Relaxed structures from a DFT study of an O vacancy in amorphous InGaZnO4 (cooled at 3 K/ps)

They can include metastable forms and reference structures, such as a clean host or a free molecule. Learned potentials proposed many of the starting structures, and made any amorphous part.

A periodic cell (Ga24In24O95Zn24, charge +2), relaxed in r2SCAN:
167
Lattice="12.854 0 0 0 12.854 0 0 0 12.854" pbc="T T T"
O 10.529 0.463 0.368
In 11.979 11.726 0.425
O 1.064 12.663 0.525
O 12.644 2.66 0.587
O 5.222 2.781 0.65
In 6.399 11.767 0.669
Zn 1.697 6.1 0.848
Ga 11.935 4.325 0.924
O 7.224 7.107 0.984
O 10.24 7.302 1.121
Ga 11.601 8.658 1.057
O 0.428 9.78 1.139
In 3.825 1.07 1.188
Ga 2.016 8.822 1.241
O 10.666 10.29 1.151
O 8.042 10.649 1.193
O 2.47 2.675 1.325
In 5.431 6.105 1.283
Zn 9.785 1.821 1.601
O 7.945 2.662 1.582
O 0.012 5.687 1.619
Zn 8.638 4.541 1.721
O 3.405 5.308 1.682
O 10.477 3.729 1.92
O 2.987 10.236 1.913
O 5.617 0.342 1.989
In 0.756 1.517 1.969
In 7.114 8.839 2.071
O 4.83 7.858 2.36
O 1.911 7.545 2.549
O 12.454 12.518 2.496
O 5.862 10.446 2.62
In 1.309 11.299 2.615
In 6.061 2.697 2.67
Zn 9.277 10.759 2.706
O 2.411 0.284 2.817
O 5.997 4.849 2.855
Zn 2.788 3.829 3.011
Ga 4.328 9.553 2.951
O 11.856 8.31 3.09
O 8.586 5.623 3.305
Zn 3.464 6.599 3.304
In 10.087 7.043 3.269
O 8.788 8.873 3.298
O 10.275 1.206 3.408
O 4.118 2.465 3.52
In 0.315 6.495 3.583
Zn 6.22 12.196 3.645
O 0.097 2.575 3.701
Ga 11.368 12.672 3.932
In 11.103 3.579 3.99
O 8.077 12.104 3.977
O 11.399 5.601 4.15
Ga 6.959 5.781 4.135
Ga 3.474 0.913 4.216
O 1.825 5.012 4.204
O 10.586 10.98 4.221
O 0.588 10.391 4.439
O 6.764 1.927 4.466
Ga 11.629 9.399 4.65
O 4.514 12.293 4.561
O 6.701 7.574 4.664
O 3.746 9.481 4.686
In 8.684 1.33 4.754
Zn 1.894 9.062 5.115
O 3.902 6.428 5.17
Zn 8.385 8.412 5.17
O 12.346 0.222 5.449
Zn 0.675 1.994 5.415
O 9.675 3.116 5.39
O 1.069 7.406 5.407
O 10.336 7.947 5.37
Zn 8.971 11.319 5.512
O 2.451 1.243 5.699
O 6.769 4.899 5.719
Ga 2.217 5.959 5.79
In 4.941 8.058 5.901
Zn 6.365 3.008 5.992
Ga 4.043 11.276 5.99
O 9.372 0.138 6.349
O 11.831 9.87 6.503
In 0.384 11.43 6.459
O 8.677 9.748 6.615
O 2.332 10.649 6.649
O 5.22 10.063 6.735
Zn 10.646 6.729 6.864
Zn 11.22 0.768 6.973
O 4.884 2.745 7.147
Ga 3.532 1.557 7.175
O 0.133 2.585 7.152
O 11.381 5.032 7.244
Ga 6.982 5.829 7.261
O 4.193 12.656 7.315
In 9.568 3.849 7.404
O 1.636 5.385 7.441
O 6.403 7.64 7.484
O 7.624 2.64 7.605
O 8.774 5.884 7.622
Ga 10.372 9.554 7.615
O 3.595 7.885 7.666
Ga 0.108 4.342 7.758
In 6.937 9.838 7.8
Zn 8.334 0.808 7.913
O 10.3 1.975 8.039
O 12.667 12.599 8.145
O 7.076 12.024 8.214
In 3.079 9.747 8.408
O 2.648 2.212 8.623
O 5.893 5.104 8.568
O 10.39 7.97 8.551
O 10.192 11.04 8.643
Ga 5.348 12.381 8.733
Zn 1.667 6.955 8.822
In 0.637 1.599 9.024
In 5.986 2.984 8.959
In 4.968 6.956 9.052
Zn 8.756 6.945 9.333
Zn 2.729 4.096 9.403
O 1.486 8.887 9.357
O 4.412 10.936 9.509
O 0.603 3.795 9.554
O 9.745 3.947 9.641
O 5.186 1.067 9.696
O 3.193 5.991 9.733
O 7.484 9.768 9.735
Zn 8.546 11.419 9.699
O 8.837 0.628 9.915
Ga 10.008 2.125 9.851
In 11.557 11.942 9.887
O 0.092 6.521 9.97
O 1.869 0.467 10.346
O 11.717 1.235 10.344
O 6.96 7.015 10.268
Zn 11.33 7.464 10.413
Ga 3.526 1.334 10.522
O 4.736 8.382 10.73
O 6.831 3.505 10.785
O 3.68 3.125 10.852
Ga 0.288 5.003 10.961
O 9.735 6.506 10.985
Zn 6.558 5.337 11.126
Ga 6.758 8.755 11.108
Ga 4.298 10.169 11.217
Ga 9.773 4.611 11.33
In 0.871 9.21 11.312
O 0.018 11.262 11.333
O 9.833 11.525 11.325
Zn 3.408 6.796 11.498
O 2.583 10.475 11.73
Ga 9.171 0.367 11.838
O 9.563 2.398 11.798
Ga 1.912 12.221 11.818
O 11.579 4.587 11.944
O 11.924 8.482 12.006
Zn 11.57 1.907 12.15
O 1.773 5.039 12.057
O 8.348 8.637 12.051
O 3.687 0.233 12.154
O 4.889 5.63 12.188
O 5.836 10.254 12.184
O 7.446 0.393 12.455
In 7.09 2.447 12.487
O 2.15 7.833 12.555
Zn 9.29 10.169 12.592
In 3.509 3.934 12.733
O 8.483 5.056 12.657
Ga 8.866 6.989 12.731

A periodic cell (Ga24In24O95Zn24, charge +2), relaxed in HSE06:
167
Lattice="12.854 0 0 0 12.854 0 0 0 12.854" pbc="T T T"
O 10.533 0.451 0.361
In 11.984 11.732 0.434
O 1.056 12.661 0.526
O 12.644 2.64 0.593
In 6.404 11.778 0.625
O 5.225 2.776 0.663
Ga 11.937 4.299 0.929
Zn 1.695 6.094 0.861
O 7.211 7.108 0.994
O 10.231 7.326 1.125
Ga 11.594 8.673 1.059
O 0.427 9.786 1.149
O 10.667 10.304 1.141
In 3.835 1.078 1.197
O 8.039 10.679 1.185
O 2.47 2.663 1.329
In 5.424 6.111 1.296
Ga 2.001 8.812 1.255
Zn 9.783 1.805 1.605
O 7.939 2.665 1.568
O 0.015 5.652 1.627
Zn 8.659 4.536 1.729
O 3.408 5.289 1.686
O 10.488 3.706 1.935
O 2.971 10.211 1.942
O 5.609 0.302 1.958
In 0.76 1.513 1.975
In 7.147 8.86 2.018
O 4.785 7.826 2.365
O 1.886 7.517 2.535
O 12.469 12.519 2.504
O 5.862 10.4 2.598
In 1.312 11.3 2.618
In 6.073 2.72 2.671
Zn 9.266 10.776 2.714
O 2.412 0.28 2.815
O 6.008 4.858 2.857
Zn 2.806 3.821 3.014
Ga 4.33 9.523 2.952
O 11.85 8.311 3.09
O 8.589 5.637 3.306
Zn 3.443 6.59 3.319
In 10.086 7.052 3.266
O 8.778 8.881 3.287
O 10.256 1.167 3.406
O 4.135 2.439 3.493
In 0.306 6.482 3.578
Zn 6.21 12.149 3.611
O 0.08 2.554 3.712
Ga 11.379 12.668 3.935
In 11.11 3.585 3.995
O 8.063 12.1 3.985
O 11.395 5.601 4.129
Ga 6.967 5.788 4.143
Ga 3.484 0.9 4.209
O 1.835 5.016 4.202
O 10.589 10.983 4.224
O 0.587 10.397 4.439
O 6.799 1.971 4.452
Ga 11.62 9.396 4.646
O 4.516 12.285 4.56
O 6.701 7.564 4.688
O 3.739 9.469 4.685
In 8.689 1.328 4.751
Zn 1.889 9.062 5.097
O 3.883 6.448 5.195
Zn 8.379 8.426 5.16
Zn 0.683 1.98 5.426
O 9.697 3.103 5.388
O 1.058 7.405 5.385
O 10.329 7.946 5.359
O 12.345 0.209 5.459
Zn 8.97 11.329 5.515
O 2.481 1.274 5.689
O 6.762 4.912 5.729
Ga 2.2 5.965 5.789
In 4.946 8.064 5.902
Zn 6.376 3.02 5.994
Ga 4.059 11.266 5.991
O 9.359 0.151 6.353
O 11.83 9.866 6.498
In 0.375 11.42 6.459
O 8.679 9.756 6.62
O 5.297 10.074 6.649
O 2.333 10.668 6.657
Zn 10.639 6.73 6.87
Zn 11.212 0.756 6.984
Ga 3.544 1.557 7.18
O 0.155 2.589 7.163
O 4.906 2.73 7.16
O 11.381 5.027 7.243
Ga 6.971 5.826 7.278
O 4.202 12.653 7.306
In 9.579 3.847 7.402
O 1.613 5.403 7.436
O 6.393 7.632 7.493
O 7.635 2.647 7.613
O 8.764 5.865 7.629
Ga 10.372 9.557 7.613
O 3.618 7.944 7.677
Ga 0.106 4.342 7.768
In 6.938 9.84 7.796
Zn 8.333 0.812 7.922
O 10.323 1.997 8.041
O 12.674 12.591 8.145
O 7.068 12.018 8.238
In 3.019 9.762 8.419
O 10.391 7.973 8.538
O 2.656 2.206 8.625
O 5.883 5.108 8.594
O 10.216 11.035 8.65
Ga 5.339 12.378 8.734
Zn 1.642 6.95 8.843
In 0.646 1.594 9.018
In 6.006 2.977 8.955
In 4.957 6.981 9.041
Zn 8.76 6.942 9.332
Zn 2.73 4.097 9.421
O 1.463 8.886 9.382
O 4.401 10.916 9.479
O 0.613 3.793 9.558
O 5.171 1.068 9.688
O 9.745 3.95 9.657
O 3.197 6.008 9.723
O 7.498 9.745 9.715
Zn 8.556 11.411 9.688
Ga 10.02 2.133 9.85
O 8.856 0.635 9.896
In 11.561 11.951 9.89
O 0.073 6.493 9.969
O 1.867 0.472 10.347
O 11.729 1.233 10.332
O 6.961 7.011 10.267
Zn 11.34 7.473 10.422
Ga 3.52 1.343 10.524
O 4.754 8.383 10.734
O 6.805 3.495 10.797
O 3.654 3.126 10.877
Ga 0.294 4.993 10.969
O 9.739 6.526 10.988
Zn 6.492 5.332 11.081
Ga 6.759 8.75 11.09
Ga 4.299 10.165 11.196
Ga 9.791 4.637 11.331
In 0.875 9.239 11.337
O 0.002 11.269 11.339
O 9.815 11.535 11.313
Zn 3.391 6.78 11.505
O 2.589 10.497 11.708
Ga 9.174 0.381 11.822
O 9.575 2.372 11.792
Ga 1.92 12.241 11.826
O 11.589 4.577 11.951
O 11.941 8.491 12.012
Zn 11.572 1.891 12.147
O 1.786 5.055 12.056
O 8.316 8.644 12.085
O 5.837 10.286 12.149
O 3.673 0.261 12.164
O 4.877 5.629 12.211
O 7.447 0.407 12.432
In 7.079 2.446 12.492
O 2.15 7.853 12.557
Zn 9.289 10.181 12.585
O 8.533 5.066 12.675
Ga 8.862 6.991 12.735
In 3.505 3.929 12.751

A periodic cell (Ga24In24O95Zn24, charge +2), relaxed in r2SCAN:
167
Lattice="12.854 0 0 0 12.854 0 0 0 12.854" pbc="T T T"
O 0.272 7.896 0.124
O 10.519 0.389 0.506
O 5.172 2.701 0.546
In 6.182 11.7 0.477
O 12.568 2.448 0.553
O 8.301 11.48 0.848
In 11.926 11.628 0.781
O 1.63 12.803 0.805
Ga 11.937 4.146 0.904
Zn 1.363 6.203 0.851
Ga 1.826 8.886 1.018
O 10.633 10.04 0.968
O 10.318 7.246 1.149
In 3.64 0.929 1.218
In 5.476 5.981 1.216
O 7.376 6.839 1.196
Ga 11.734 8.547 1.223
O 7.943 2.593 1.382
O 0.41 10.095 1.403
O 2.496 2.711 1.464
Zn 9.817 1.849 1.58
Zn 8.593 4.527 1.658
O 3.496 5.269 1.7
O 2.99 10.242 1.72
O 0.13 5.215 1.9
O 5.503 0.277 1.961
O 10.468 3.697 1.959
In 0.792 1.63 2.129
O 4.9 7.853 2.193
O 1.857 7.511 2.301
In 6.995 8.515 2.323
O 5.95 10.388 2.393
In 6.038 2.584 2.501
Zn 9.087 10.889 2.55
O 12.549 12.625 2.576
O 6.188 4.73 2.732
Ga 4.316 9.553 2.718
In 1.498 11.396 2.71
O 2.431 0.382 3.111
Zn 2.917 3.916 3.139
Zn 3.42 6.711 3.102
O 11.913 8.253 3.14
O 8.788 9.024 3.178
In 10.121 6.985 3.289
O 10.28 1.242 3.42
O 8.717 5.46 3.408
Zn 6.136 12.099 3.544
O 4.23 2.562 3.689
In 0.404 6.367 3.699
O 0.035 2.545 3.871
O 8.007 12.105 3.881
In 11.079 3.61 4.042
Ga 11.397 12.735 3.982
Ga 7.012 5.685 4.081
O 10.576 11.033 4.072
O 11.42 5.613 4.332
Ga 3.579 1.019 4.381
O 6.847 2.117 4.357
O 1.889 4.976 4.374
O 6.79 7.573 4.428
O 3.76 9.499 4.476
Ga 11.671 9.493 4.548
O 0.598 10.472 4.472
In 8.631 1.308 4.646
O 4.635 12.402 4.743
O 4.101 6.375 4.814
Zn 8.392 8.511 5.082
Zn 1.961 9.175 5.23
O 1.222 7.463 5.316
O 10.249 7.94 5.286
Zn 8.951 11.334 5.39
O 12.208 0.259 5.625
Zn 0.688 1.973 5.556
O 9.959 2.86 5.669
O 6.716 4.963 5.722
In 4.938 8.067 5.662
O 2.438 1.222 5.82
Ga 2.477 6.11 5.835
Zn 6.231 3.078 5.867
Ga 4.085 11.307 6.106
O 9.244 0.164 6.264
O 11.761 9.902 6.403
O 5.394 10.067 6.449
In 0.334 11.453 6.46
O 8.591 9.827 6.562
O 2.366 10.699 6.646
Zn 10.925 1.343 6.744
Zn 10.574 6.651 6.701
O 4.832 2.74 7.093
O 3.412 7.39 7.118
Ga 3.509 1.536 7.29
O 12.704 2.481 7.284
O 1.498 5.398 7.34
Ga 6.918 5.856 7.29
O 11.266 5.011 7.368
O 6.298 7.648 7.374
O 7.528 2.713 7.516
Ga 10.296 9.656 7.501
O 4.148 12.622 7.516
In 9.466 3.822 7.617
O 8.693 5.831 7.701
Zn 8.145 0.824 7.756
Ga 0.047 4.337 7.768
In 6.837 9.771 7.803
O 9.836 1.713 8.342
O 10.27 8.001 8.296
O 2.485 2.371 8.508
Zn 1.697 7.041 8.494
O 0.512 12.04 8.514
O 7.118 12.12 8.462
O 5.784 5.193 8.604
O 10.233 11.151 8.554
In 4.656 7.02 8.761
In 5.911 3.045 8.872
In 2.351 10.853 8.857
Ga 5.334 12.362 8.967
In 0.655 1.568 9.111
O 1.841 8.864 9.145
Zn 8.746 7.083 9.31
Zn 2.658 4.115 9.402
O 0.549 3.946 9.589
O 4.381 10.897 9.553
Zn 8.568 11.297 9.624
O 5.136 1.179 9.681
O 3.057 6 9.668
O 7.581 9.607 9.666
O 9.961 3.96 9.811
Zn 11.31 7.845 9.988
In 11.678 11.547 10.031
Ga 10.11 2.146 10.095
O 0.177 6.839 10.067
O 11.738 1.227 10.226
O 7.144 6.996 10.36
O 4.828 8.279 10.44
O 1.968 0.627 10.469
O 11.952 9.558 10.608
O 6.79 3.529 10.665
Ga 3.657 1.357 10.781
O 3.518 3.16 10.934
Ga 0.362 5.223 10.94
Zn 6.394 5.356 10.856
O 9.916 6.846 10.956
In 0.951 8.727 11.042
Ga 6.666 8.703 11.059
O 2.255 10.665 11.136
Ga 3.999 9.823 11.211
O 9.66 11.604 11.179
Ga 10.035 5.017 11.279
Zn 3.409 6.715 11.469
O 9.134 1.778 11.575
O 12.721 12.162 11.786
Ga 1.857 12.309 11.915
O 7.069 0.249 12.046
O 11.738 4.757 12.004
Zn 11.994 1.212 12.131
O 1.844 5.322 12.079
O 4.893 5.596 12.128
O 5.603 10.075 12.124
O 3.872 0.102 12.164
In 7.023 2.324 12.282
O 2.811 8.426 12.264
O 8.083 8.686 12.334
Ga 8.927 0.017 12.359
Zn 9.253 10.132 12.479
O 8.764 5.124 12.615
In 3.457 3.961 12.828
Ga 8.864 7.042 12.802

A periodic cell (Ga24In24O95Zn24, charge +2), relaxed in HSE06:
167
Lattice="12.854 0 0 0 12.854 0 0 0 12.854" pbc="T T T"
O 0.242 7.921 0.158
O 10.509 0.372 0.5
O 12.586 2.444 0.548
In 6.199 11.684 0.472
O 5.175 2.695 0.554
Zn 1.325 6.231 0.837
O 8.302 11.471 0.824
In 11.927 11.623 0.78
O 1.65 12.813 0.788
Ga 11.949 4.134 0.905
Ga 1.799 8.892 1.041
O 10.642 10.043 0.955
In 3.664 0.952 1.185
In 5.477 6.001 1.229
O 7.343 6.899 1.185
O 10.284 7.255 1.213
Ga 11.692 8.536 1.248
O 7.936 2.594 1.36
O 0.406 10.118 1.445
O 2.519 2.715 1.466
Zn 9.806 1.841 1.565
Zn 8.618 4.514 1.651
O 3.52 5.267 1.72
O 2.983 10.231 1.728
O 5.496 0.253 1.93
O 10.481 3.679 1.947
O 0.152 5.193 1.894
In 0.82 1.653 2.114
O 4.888 7.858 2.188
O 1.836 7.505 2.308
In 6.987 8.514 2.377
O 5.947 10.38 2.386
In 6.053 2.605 2.496
Zn 9.061 10.915 2.546
O 12.568 12.661 2.545
O 6.19 4.74 2.723
Ga 4.316 9.553 2.714
In 1.533 11.453 2.655
O 2.454 0.412 3.088
Zn 3.421 6.733 3.099
Zn 2.968 3.927 3.159
O 11.869 8.291 3.179
O 8.749 9.085 3.23
O 10.269 1.281 3.42
O 8.709 5.458 3.378
In 10.129 6.965 3.372
Zn 6.13 12.095 3.526
O 4.267 2.555 3.689
In 0.432 6.319 3.706
O 0.012 2.483 3.874
O 8.002 12.135 3.88
In 11.079 3.576 4.03
O 10.615 11.123 4.004
Ga 11.443 12.827 3.963
Ga 7.021 5.677 4.075
O 6.884 2.152 4.341
O 11.46 5.562 4.275
Ga 3.597 1.018 4.369
O 1.892 4.936 4.405
O 6.74 7.556 4.409
Ga 11.794 9.674 4.402
O 0.663 10.541 4.447
O 3.778 9.469 4.469
In 8.636 1.31 4.658
O 4.624 12.383 4.73
O 4.083 6.37 4.818
Zn 8.326 8.492 5.106
Zn 1.98 9.182 5.209
O 1.254 7.46 5.277
O 10.034 7.714 5.361
Zn 8.986 11.343 5.355
O 12.225 0.249 5.638
Zn 0.713 1.975 5.566
O 9.974 2.854 5.676
O 6.744 4.97 5.724
In 4.923 8.049 5.67
O 2.475 1.26 5.81
Ga 2.477 6.105 5.838
Zn 6.241 3.089 5.858
Ga 4.088 11.318 6.12
O 9.255 0.165 6.258
O 11.725 9.886 6.279
O 8.588 9.854 6.543
O 5.368 10.052 6.468
In 0.315 11.432 6.48
O 2.363 10.713 6.646
Zn 10.935 1.347 6.749
Zn 10.457 6.579 6.801
O 4.856 2.745 7.097
O 3.429 7.374 7.132
Ga 3.526 1.554 7.29
O 12.737 2.487 7.299
O 1.478 5.418 7.337
Ga 6.916 5.847 7.3
O 11.246 4.963 7.406
O 6.305 7.641 7.36
Ga 10.298 9.614 7.437
O 7.542 2.695 7.524
O 4.179 12.647 7.494
In 9.46 3.786 7.647
Zn 8.16 0.804 7.757
Ga 0.047 4.347 7.766
O 8.666 5.776 7.784
In 6.842 9.774 7.775
O 10.257 8.005 8.313
O 9.846 1.7 8.358
O 2.517 2.383 8.526
Zn 1.713 7.039 8.506
O 10.277 11.085 8.536
O 0.492 11.932 8.521
O 7.117 12.113 8.467
O 5.768 5.183 8.595
In 4.674 7.022 8.77
In 5.937 3.041 8.864
In 2.335 10.822 8.855
Ga 5.333 12.371 8.959
In 0.662 1.674 9.162
O 1.826 8.857 9.161
Zn 2.686 4.133 9.425
Zn 8.726 7.082 9.351
O 4.352 10.924 9.541
O 0.563 3.962 9.591
O 7.556 9.594 9.635
Zn 8.601 11.245 9.586
O 5.121 1.19 9.664
O 3.077 6.013 9.675
O 9.943 3.947 9.845
Zn 11.309 7.839 9.993
In 11.702 11.492 10.023
Ga 10.118 2.141 10.11
O 0.18 6.838 10.092
O 11.763 1.277 10.241
O 7.089 6.992 10.345
O 1.945 0.629 10.441
O 4.806 8.295 10.437
O 11.963 9.535 10.642
Ga 3.633 1.373 10.748
O 6.753 3.513 10.681
Zn 6.375 5.344 10.875
O 3.475 3.161 10.973
Ga 0.366 5.225 10.955
O 9.916 6.842 10.961
Ga 6.656 8.705 11.047
In 0.953 8.715 11.056
O 2.258 10.668 11.139
Ga 3.997 9.846 11.196
O 9.665 11.595 11.152
Ga 10.035 5.025 11.294
Zn 3.414 6.731 11.479
O 9.122 1.755 11.567
O 12.713 12.15 11.783
Ga 1.861 12.32 11.896
O 11.741 4.759 12.012
O 3.843 0.134 12.134
O 7.066 0.24 12.051
Zn 11.992 1.193 12.143
O 1.846 5.334 12.088
O 5.599 10.088 12.106
O 4.886 5.602 12.156
Ga 8.927 0.001 12.331
In 7.009 2.299 12.28
O 2.771 8.426 12.277
O 8.109 8.677 12.271
Zn 9.264 10.127 12.467
O 8.766 5.152 12.628
In 3.46 3.976 12.85
Ga 8.856 7.056 12.838

A periodic cell (Ga24In24O95Zn24, charge +2), relaxed in r2SCAN:
167
Lattice="12.854 0 0 0 12.854 0 0 0 12.854" pbc="T T T"
O 0.743 0.207 0.151
O 10.613 0.48 0.319
In 11.975 11.651 0.427
O 5.247 2.782 0.611
O 12.564 2.719 0.686
In 6.421 11.771 0.669
Zn 1.68 6.12 0.844
Ga 11.887 4.393 0.91
O 7.211 7.096 1.026
In 3.858 1.106 1.148
O 10.207 7.285 1.134
Ga 11.582 8.627 1.087
Ga 2.012 8.864 1.22
O 0.435 9.866 1.18
O 10.643 10.254 1.166
O 8.033 10.63 1.214
O 2.472 2.685 1.299
In 5.409 6.107 1.292
Zn 9.893 1.911 1.479
O 7.964 2.66 1.591
O 12.839 5.747 1.611
Zn 8.587 4.552 1.742
O 3.389 5.319 1.677
O 10.446 3.811 1.937
O 2.986 10.253 1.945
O 5.615 0.331 1.984
In 0.768 1.544 1.98
In 7.105 8.83 2.105
O 4.81 7.861 2.369
O 1.894 7.579 2.53
O 12.532 12.48 2.461
In 6.083 2.683 2.641
O 2.394 0.241 2.732
O 5.865 10.436 2.66
Zn 9.265 10.755 2.726
In 1.314 11.22 2.773
O 5.985 4.838 2.852
Zn 2.807 3.833 2.989
Ga 4.325 9.552 2.974
O 11.844 8.311 3.094
O 10.305 1.197 3.329
O 8.568 5.621 3.336
Zn 3.433 6.619 3.3
In 10.076 7.025 3.283
O 8.791 8.868 3.317
O 4.117 2.429 3.457
In 0.315 6.508 3.58
Zn 6.222 12.193 3.649
O 0.101 2.578 3.707
Ga 11.398 12.677 3.882
In 11.107 3.588 3.983
O 8.082 12.092 3.982
Ga 6.93 5.782 4.136
Ga 3.462 0.883 4.152
O 1.834 5.016 4.182
O 11.408 5.607 4.166
O 10.605 10.989 4.213
O 6.786 1.917 4.444
O 0.569 10.337 4.52
O 4.489 12.266 4.536
In 8.715 1.318 4.686
O 6.682 7.582 4.657
Ga 11.593 9.38 4.677
O 3.736 9.484 4.712
O 3.897 6.43 5.163
Zn 8.368 8.411 5.178
Zn 1.905 9.039 5.225
O 12.36 0.21 5.421
Zn 0.688 1.983 5.405
O 9.726 3.065 5.41
O 1.065 7.383 5.422
O 10.322 7.937 5.382
Zn 9 11.336 5.529
O 2.466 1.236 5.648
O 6.77 4.896 5.717
Ga 2.22 5.936 5.785
In 4.937 8.053 5.912
Zn 6.417 2.991 5.98
Ga 4.025 11.281 5.994
O 9.385 0.169 6.334
O 11.793 9.86 6.53
In 0.346 11.417 6.496
O 8.661 9.755 6.611
O 2.315 10.651 6.667
O 5.17 10.066 6.801
Zn 11.222 0.837 6.926
Zn 10.618 6.725 6.891
Ga 3.543 1.569 7.131
O 0.096 2.584 7.121
O 4.916 2.728 7.112
O 11.368 5.032 7.251
Ga 6.979 5.83 7.257
O 4.194 12.666 7.301
In 9.576 3.825 7.436
O 1.636 5.366 7.438
O 6.409 7.65 7.481
O 7.645 2.646 7.615
O 8.765 5.865 7.644
Ga 10.339 9.54 7.642
O 3.584 7.872 7.66
Ga 0.094 4.341 7.751
In 6.934 9.861 7.807
Zn 8.391 0.822 7.939
O 10.319 1.966 8.102
O 12.622 12.61 8.135
O 7.079 12.045 8.229
In 3.127 9.752 8.41
O 2.629 2.262 8.539
O 5.864 5.111 8.536
O 10.36 7.957 8.573
O 10.145 11.027 8.656
Ga 5.344 12.398 8.731
Zn 1.672 6.965 8.803
In 5.982 2.997 8.937
In 0.645 1.598 8.967
In 4.964 6.956 9.055
O 1.514 8.897 9.336
Zn 2.715 4.108 9.362
Zn 8.731 6.934 9.353
O 0.58 3.8 9.546
O 4.385 10.985 9.543
O 5.174 1.087 9.688
O 9.782 3.949 9.675
O 3.185 5.995 9.728
Zn 8.522 11.426 9.745
O 7.445 9.787 9.753
O 8.92 0.604 9.937
Ga 10.058 2.139 9.941
In 11.513 11.945 9.874
O 0.1 6.555 9.979
O 1.905 0.41 10.2
O 6.92 7.023 10.272
O 11.767 1.236 10.361
Ga 3.516 1.326 10.508
Zn 11.31 7.424 10.473
O 4.697 8.419 10.718
O 3.594 3.115 10.839
O 6.761 3.521 10.774
Ga 0.281 5.017 10.954
O 9.696 6.503 11.009
Ga 6.711 8.769 11.114
Zn 6.553 5.345 11.153
Ga 4.256 10.205 11.244
In 0.865 9.184 11.274
O 0.003 11.208 11.284
Ga 9.756 4.585 11.375
O 9.838 11.5 11.356
Zn 3.387 6.805 11.49
Ga 1.827 12.246 11.732
O 9.422 2.428 11.844
O 2.538 10.506 11.782
Ga 9.218 0.379 11.87
O 11.568 4.673 11.947
O 3.589 0.245 12.143
O 1.766 5.062 12.055
O 11.951 8.451 12.061
O 8.295 8.631 12.068
Zn 12.139 1.552 12.182
O 4.87 5.653 12.19
O 5.798 10.261 12.21
O 7.468 0.373 12.447
In 7.175 2.459 12.457
O 2.143 7.859 12.549
Zn 9.263 10.15 12.603
In 3.512 3.948 12.71
O 8.427 5.058 12.663
Ga 8.828 6.987 12.747
